Relaxed structures: amorphous Ge25As9Te66

A learned potential made each cell by melting and quenching, and set its density. DFT then relaxed only the atoms.

A cell of the glass (As8Ge20Te53), relaxed in r2SCAN-D3:
81
Lattice="14.0522 0 0 0 14.0522 0 0 0 14.0522" pbc="T T T"
Te 8.724 2.584 0.267
Te 9.921 6.476 0.319
Te 1.933 8.167 0.521
As 2.098 4.358 0.826
Ge 1.907 12.226 0.75
As 8.247 8.433 0.897
Te 8.987 12.895 1.005
Te 12.645 1.763 1.37
Ge 6.393 3.296 1.409
Te 5.316 9.547 1.491
Ge 1.199 2.118 1.673
Te 13.628 11.812 1.908
Te 5.378 0.953 2.017
Te 3.983 11.796 2.364
Te 1.664 6.275 2.589
Ge 9.455 4.297 2.698
Te 12.437 4.147 2.778
Te 11.897 8.043 2.806
Ge 9.534 9.39 2.787
Ge 7.707 0.055 2.907
As 10.039 11.757 3.191
Te 6.619 4.826 3.501
Te 1.989 0.794 3.862
Te 1.374 10.151 3.961
Te 9.275 1.781 4.176
Ge 10.178 6.428 4.202
As 13.513 0.664 4.639
Te 7.702 12.1 4.605
Te 8.373 8.277 4.794
Ge 13.131 9.241 4.871
Ge 6.674 2.563 5.018
Ge 13.397 3.128 5.097
Te 3.937 7.182 5.255
Te 1.627 4.581 5.503
Te 11.484 10.86 6.02
Te 2.976 9.771 6.174
Te 5.287 13.53 6.289
Te 3.683 2.913 6.396
Ge 11.381 6.218 6.357
Te 13.787 7.309 6.475
Te 2.589 12.932 6.642
Te 11.669 3.723 7.02
Te 14.008 0.515 7.233
Te 7.686 3.681 7.222
Te 11.156 0.326 7.276
Ge 5.282 4.484 7.847
Te 5.046 7.072 7.773
Te 9.714 7.243 8.076
Ge 11.153 9.397 8.216
As 6.451 12.343 8.375
Ge 13.457 8.899 9.162
Te 7.064 0.616 9.434
Te 1.575 4.918 9.409
Ge 11.377 12.858 9.369
Te 9.621 10.999 9.641
Te 13.79 11.699 9.599
Te 4.299 11.686 9.805
Te 3.105 1.217 10.05
Te 5.441 4.312 10.45
Te 13.427 1.853 10.741
Te 8.928 4.604 10.657
Te 2.247 7.251 10.653
Te 11.632 5.106 10.961
As 2.989 3.569 11.152
Te 8.372 8.317 11.179
Te 11.087 0.51 11.333
Ge 1.158 14.003 11.418
Te 12.181 7.973 11.614
Te 5.638 7.938 11.685
Te 7.494 13.374 11.824
Ge 13.395 10.699 12.14
As 5.089 12.316 12.215
Te 2.04 10.831 12.546
Ge 0.531 7.053 12.651
As 8.602 10.091 13.125
Ge 6.098 10.174 13.08
Ge 8.228 4.86 13.166
Te 13.999 4.619 13.355
Te 12.377 12.743 13.551
Te 5.667 5.219 13.785
Te 2.406 0.633 13.867

A cell of the glass (As6Ge20Te52), relaxed in r2SCAN-D3:
78
Lattice="13.8954 0 0 0 13.8954 0 0 0 13.8954" pbc="T T T"
Te 5.238 7.241 0.084
Te 3.576 10.674 0.085
Te 8.673 12.905 0.139
Te 12.17 7.856 0.2
Te 11.545 3.088 0.475
Te 8.521 5.952 0.564
Te 5.398 0.902 0.689
Ge 7.487 10.826 1.202
Te 13.884 3.901 1.801
As 1.434 1.687 1.902
Ge 10.384 7.124 2.077
Ge 11.696 11.442 2.145
Te 2.276 7.268 2.171
Ge 13.705 8.067 2.311
Ge 7.724 4.883 2.84
Te 9.163 9.61 2.833
Te 5.023 4.515 2.859
Te 6.048 12.174 3
Ge 5.884 2.066 3.061
Te 0.23 10.587 3.138
Te 11.676 0.036 3.205
Te 8.608 2.354 3.289
As 7.109 8.033 3.548
Ge 2.916 2.844 3.585
Te 0.414 0.388 3.912
As 4.508 10.223 3.907
Te 12.719 6.584 4.256
Te 8.513 6.302 4.919
Te 4.355 1.154 5.012
Te 1.499 4.321 5.189
As 6.418 9.583 5.342
Te 11.198 8.544 5.481
Ge 13.451 9.887 5.681
Te 11.868 2.414 5.788
Te 3.381 11.525 5.919
Ge 9.247 2.199 5.981
Te 1.21 7.973 6.427
Te 8.397 13.682 6.544
Te 5.314 7.807 6.899
Te 13.209 12.093 7.087
Ge 3.227 9.326 7.344
Te 9.093 10.618 7.283
Ge 2.101 3.292 7.492
Te 11.931 4.665 7.469
Te 1.916 0.788 7.648
Te 8.274 3.918 7.717
Te 4.636 4.01 8.028
Te 4.733 13.652 8.543
Te 9.267 8.084 8.632
Ge 11.308 11.091 8.558
Ge 0.22 4.075 8.906
Ge 8.84 0.626 9.108
Ge 10.408 3.249 9.537
Te 11.922 8.73 9.469
Ge 5.383 1.855 9.893
Te 3.549 9.582 9.916
Te 0.872 6.267 10.187
Te 4.424 5.673 10.285
Te 1.101 12.781 10.295
Te 10.865 12.988 10.342
Te 6.854 13.318 10.465
Te 13.326 2.248 10.58
Te 7.235 5.631 10.817
Te 0.984 10.076 10.826
Te 10.776 5.684 10.932
Te 7.145 9.631 11.106
Te 3.246 2.311 11.557
Ge 6.888 3.168 11.574
Te 9.154 2.124 12.211
Ge 12.496 4.177 12.218
Te 2.983 13.493 12.357
Te 9.432 9.102 12.608
Ge 10.446 11.562 12.64
Te 0.925 5.234 12.823
As 5.042 3.179 13.341
Ge 5.967 9.696 13.457
As 2.747 8.151 13.665
Te 12.826 11.912 13.654

A cell of the glass (As8Ge20Te53), relaxed in r2SCAN-D3:
81
Lattice="14.0522 0 0 0 14.0522 0 0 0 14.0522" pbc="T T T"
Ge 4.251 2.119 0.094
Ge 4.1 8.508 0.068
Te 0.305 6.827 0.192
Te 10.391 7.619 0.456
As 7.977 0.834 0.698
Te 13.865 2.609 0.762
Ge 7.091 7.281 0.961
Te 6.489 12.765 0.971
Ge 9.928 10.002 1.418
Te 2.552 10.245 1.353
Te 2.75 0.499 1.453
Te 9.846 3.981 1.546
As 4.634 6.691 1.618
Te 6.273 2.761 1.745
Ge 10.811 13.679 2.297
Te 7.67 9.762 2.838
Te 11.843 11.078 2.855
Te 8.183 13.519 3.55
Ge 11.105 4.998 3.639
As 5.711 0.904 3.679
Te 4.597 8.269 3.667
Te 13.629 4.401 3.911
Te 0.354 7.153 3.91
Te 11.029 7.617 4.019
Te 7.377 5.514 4.109
Te 11.845 1.032 4.296
Te 3.172 4.186 4.311
Ge 8.464 7.91 4.517
Ge 2.816 6.774 4.814
Te 1.655 0.307 4.934
Te 4.978 11.754 4.867
Ge 9.358 1.59 5.038
Ge 9.392 4.192 5.196
Te 0.873 10.248 5.216
Te 10.18 11.563 5.529
Te 6.3 2.299 5.835
Ge 2.607 12.101 5.946
Te 7.318 8.92 6.74
Te 2.547 3.79 6.983
Ge 6.077 12.583 7.098
As 1.451 1.401 7.327
Te 3.349 7.526 7.312
Ge 8.563 12.657 7.348
Ge 1.127 8.86 7.43
Te 11.495 9.869 7.381
Te 9.774 5.449 7.519
Te 4.938 0.78 7.721
Te 9.34 1.14 7.849
Te 13.139 2.439 7.759
Te 13.214 7.074 7.918
Te 7.123 5.952 8.018
Te 11.833 0.115 8.507
As 2.844 12.314 8.458
Ge 9.212 9.323 8.552
Te 5.086 11.067 8.953
Te 1.106 10.622 9.356
Te 6.954 3.562 9.505
Te 0.725 5.698 9.703
Te 8.638 11.601 9.718
Te 4.356 4.192 9.945
Te 8.716 7.592 10.465
Te 2.276 0.95 11.207
Te 12.647 8.948 11.309
Te 3.343 7.717 11.716
Te 11.142 5.041 11.844
Ge 13.367 6.408 11.827
As 4.798 1 11.946
Te 8.247 1.318 12.164
Ge 4.617 5.488 12.212
Ge 10.116 8.904 12.264
Te 5.17 12.54 12.516
Te 10.927 0.991 12.653
Te 7.054 5.323 13.04
As 1.409 10.742 13.095
Te 9.652 11.305 13.2
Te 6.406 9.377 13.331
Ge 1.075 0.664 13.52
Te 13.647 12.593 13.649
Ge 11.577 3.272 13.743
Te 2.892 4.308 13.78
As 13.538 9.312 13.819

A cell of the glass (As8Ge20Te54), relaxed in r2SCAN-D3:
82
Lattice="14.1163 0 0 0 14.1163 0 0 0 14.1163" pbc="T T T"
Te 3.839 0.811 0.339
As 6.248 3.934 0.469
Te 9.883 9.123 0.462
Te 4.826 10.844 0.499
Te 5.967 6.567 0.596
Te 12.297 4.183 1.099
Ge 1.357 6.74 1.319
Ge 7.514 11.503 1.271
Te 0.962 12.025 1.621
Te 8.543 3.634 1.694
Te 11.537 0.522 2.168
Ge 4.223 13.037 2.202
Te 6.936 14.032 2.183
Te 10.702 12.058 2.441
Te 2.914 8.253 2.724
Te 0.676 2.369 2.914
Ge 13.943 14.002 3.016
Te 0.131 5.524 3.264
Te 12.902 9.133 3.397
Te 7.836 6.279 3.605
Te 4.12 4.272 3.774
Ge 3.005 1.812 4.175
As 10.758 8.579 4.501
Ge 2.303 6.453 4.701
Ge 7.293 13.442 4.7
Te 6.677 10.897 4.932
Ge 11.049 12.46 5.001
Te 9.705 4.833 5.115
As 6.107 7.268 5.368
Te 13.57 12.893 5.38
Te 2.272 10.13 5.835
Te 9.423 0.146 5.905
Te 5.788 1.03 5.884
Ge 5.305 4.976 6.086
Te 0.139 8.243 6.156
Te 11.417 6.72 6.437
Te 1.638 1.978 6.65
Te 10.716 10.337 6.586
Te 11.8 2.576 6.72
Te 13.964 4.253 6.745
Ge 8.075 10.193 7.022
Te 7.672 7.63 7.428
Te 7.473 4.018 7.554
Te 3.264 13.428 7.766
Te 3.34 5.633 7.871
Ge 5.949 13.503 8.061
Ge 3.214 3.081 8.46
Te 4.642 9.581 8.507
As 2.13 10.276 8.453
As 1.022 8.064 8.735
Ge 5.612 2.869 9.062
Te 13.661 13.515 9.14
Te 7.995 11.596 9.268
As 11.629 2.713 9.425
Te 9.637 4.376 9.647
Te 11.752 6.956 9.872
Ge 1.965 13.997 9.94
Te 13.251 9.306 9.989
Te 6.296 0.787 10.332
As 9.238 9.5 10.382
Te 10.29 0.729 10.556
Te 2.054 2.414 10.718
Te 5.484 5.073 10.692
Ge 5.103 9.747 11.069
Te 13.34 5.202 11.262
Ge 12.496 13.803 11.428
Te 7.228 8.343 11.617
Te 2.216 12.062 11.809
Te 3.048 8.399 12.083
Te 7.59 3.936 12.265
As 5.058 12.005 12.271
Ge 9.825 10.696 12.478
Ge 4.136 6.182 12.894
Te 12.209 11.683 12.88
Te 8.046 12.573 12.916
Te 13.88 1.232 13.08
Te 9.776 6.715 13.33
Ge 12.348 6.15 13.497
Te 10.262 2.97 13.655
Ge 1.645 13.694 13.866
Te 2.314 4.716 14.011
Te 13.874 8.205 13.988

A cell of the glass (As6Ge20Te52), relaxed in r2SCAN-D3:
78
Lattice="13.8954 0 0 0 13.8954 0 0 0 13.8954" pbc="T T T"
As 0.592 11.127 0.292
Te 12.66 12.99 0.387
Te 2.864 0.148 0.48
Te 8.827 7.593 0.949
Te 10.355 1.551 0.955
Ge 8.736 3.885 0.991
Te 13.208 8.959 1.175
Te 4.224 10.911 1.239
Te 8.688 13.361 1.526
Ge 10.684 11.498 1.572
Te 11.978 4.978 1.888
Te 6.488 3.088 2.186
Te 5.541 6.937 2.544
Te 0.175 1.881 2.737
Te 1.82 11.067 2.678
Ge 10.012 6.311 2.896
Ge 5.295 9.479 3.104
Te 0.032 6.173 3.406
Ge 11.491 1.565 3.521
Te 7.615 10.529 3.467
Te 12.079 12.717 3.626
Te 10.824 8.333 4.474
Te 8.615 4.872 4.56
Ge 6.961 6.862 4.762
Te 3.154 3.721 4.929
Ge 0.704 2.873 5.043
Te 3.902 10.102 5.318
As 8.313 8.954 5.379
Te 0.216 9.349 5.49
Te 6.871 13.58 5.596
Te 13.257 4.981 5.787
Te 2.804 7.613 5.773
Te 11.101 11.874 6.136
Te 1.293 12.996 6.17
As 3.814 13.879 6.444
Te 5.268 6.212 6.605
Ge 9.192 13.522 6.805
Te 13.802 1.325 7.014
Te 9.951 2.089 6.966
Ge 3.833 2.395 7.038
Te 10.729 7.142 7.04
Te 6.073 9.576 7.595
Te 6.242 2.884 7.766
Ge 6.412 12.237 7.82
Ge 13.864 9.346 8.012
Ge 3.344 10.843 8.666
As 4.331 13.175 8.74
Te 11.381 9.148 8.841
Te 0.643 11.776 8.998
As 8.614 12.405 8.979
Te 2.556 3.387 9.222
Te 1.543 7.63 9.23
Te 12.82 4.187 9.257
Ge 9.879 1.788 9.537
Te 5.13 6.328 9.813
Te 7.718 9.169 9.828
Ge 5.2 3.643 10.202
Te 11.703 0.136 10.334
As 1.823 1.175 10.428
Te 10.242 4.2 10.394
Te 7.879 0.499 10.528
Ge 13.41 2.038 10.674
Te 13.152 10.534 11.315
Te 3.803 10.88 11.338
Ge 0.294 8.098 11.473
Ge 5.936 9.469 11.711
Te 12.087 6.588 11.936
Te 9.949 10.43 12.341
Te 7.588 3.767 12.405
Te 4.822 7.14 12.554
Te 5.048 0.327 12.729
Ge 1.946 2.009 12.79
Te 13.409 2.823 13.166
Te 3.38 4.116 13.225
Te 7.358 10.935 13.351
Te 1.843 7.855 13.581
Ge 11.015 8.328 13.559
Ge 5.581 2.732 13.677

A cell of the glass (As8Ge20Te53), relaxed in r2SCAN-D3:
81
Lattice="14.0522 0 0 0 14.0522 0 0 0 14.0522" pbc="T T T"
Te 6.224 3.451 0.047
As 6.422 0.801 0.138
Te 13.853 6.029 0.619
Ge 5.231 10.694 0.675
As 9.424 11.396 0.677
Te 3.113 9.006 1.075
Te 3.698 3.41 1.319
Te 0.417 12.279 1.257
Te 10.318 3.657 1.825
Te 10.84 8.028 2.017
Ge 8.246 8.224 2.076
Ge 2.36 13.78 2.061
Te 7.841 0.368 2.35
Ge 7.793 3.344 2.532
As 10.966 11.559 2.629
Te 4.503 12.478 2.672
Te 11.281 0.135 3.223
Te 4.828 5.994 3.324
Te 7.103 10.213 3.331
As 3.998 8.572 3.478
Te 7.689 6.106 3.563
As 13.935 11.214 3.601
Te 1.285 1.217 3.901
Te 11.53 5.938 3.948
As 5.896 0.972 4.091
Te 1.709 5.15 4.072
Ge 9.04 12.075 4.211
Ge 13.465 13.481 4.444
Te 1.705 7.936 4.619
Te 2.196 11.129 4.987
Te 12.579 3.145 5.282
Te 7.403 2.794 5.413
Te 6.256 13.159 5.875
Te 8.468 8.617 6.021
Te 12.543 7.391 6.096
Ge 2.876 4.663 6.367
Te 5.159 5.965 6.373
Te 9.923 10.917 6.536
Te 3.374 2.095 6.557
Te 13.318 13.385 7.076
Ge 7.624 0.898 7.199
Ge 10.284 7.151 7.307
Ge 11.249 2.875 7.398
Ge 1.103 11.587 7.353
Te 10.139 0.397 7.598
Te 4.91 10.508 7.674
Te 9.412 4.691 7.859
Te 1.316 5.726 8.174
Te 3.273 12.542 8.574
Te 0.311 9.457 8.664
Ge 4.604 2.581 8.801
Te 5.409 5.139 9.12
Te 13.249 2.743 9.267
Te 10.485 8.44 9.531
Te 6.538 1.102 9.574
Te 7.673 8.472 9.733
Te 4.39 8.736 9.786
Ge 2.944 5.138 10.118
Ge 11.777 0.429 10.495
Te 2.878 2.602 10.75
Te 13.137 6.782 10.691
Te 9.935 12.161 10.688
As 13.044 10.52 10.772
Ge 2.688 10.712 10.768
Te 0.059 12.923 10.826
Ge 12.515 4.298 11.246
Te 9.956 4.143 11.542
Te 6.976 11.891 11.666
Ge 7.932 9.389 12.186
Te 3.317 6.568 12.263
Te 4.213 12.153 12.536
Ge 0.8 7.201 12.584
As 8.35 0.969 12.681
Te 0.522 9.768 12.905
Te 10.426 9.553 13.1
Ge 9.929 13.176 13.093
Te 12.063 0.776 13.35
Te 0.005 3.68 13.296
Ge 10.066 2.512 13.562
Te 6.874 7.741 13.942
Te 2.757 1.211 14.015
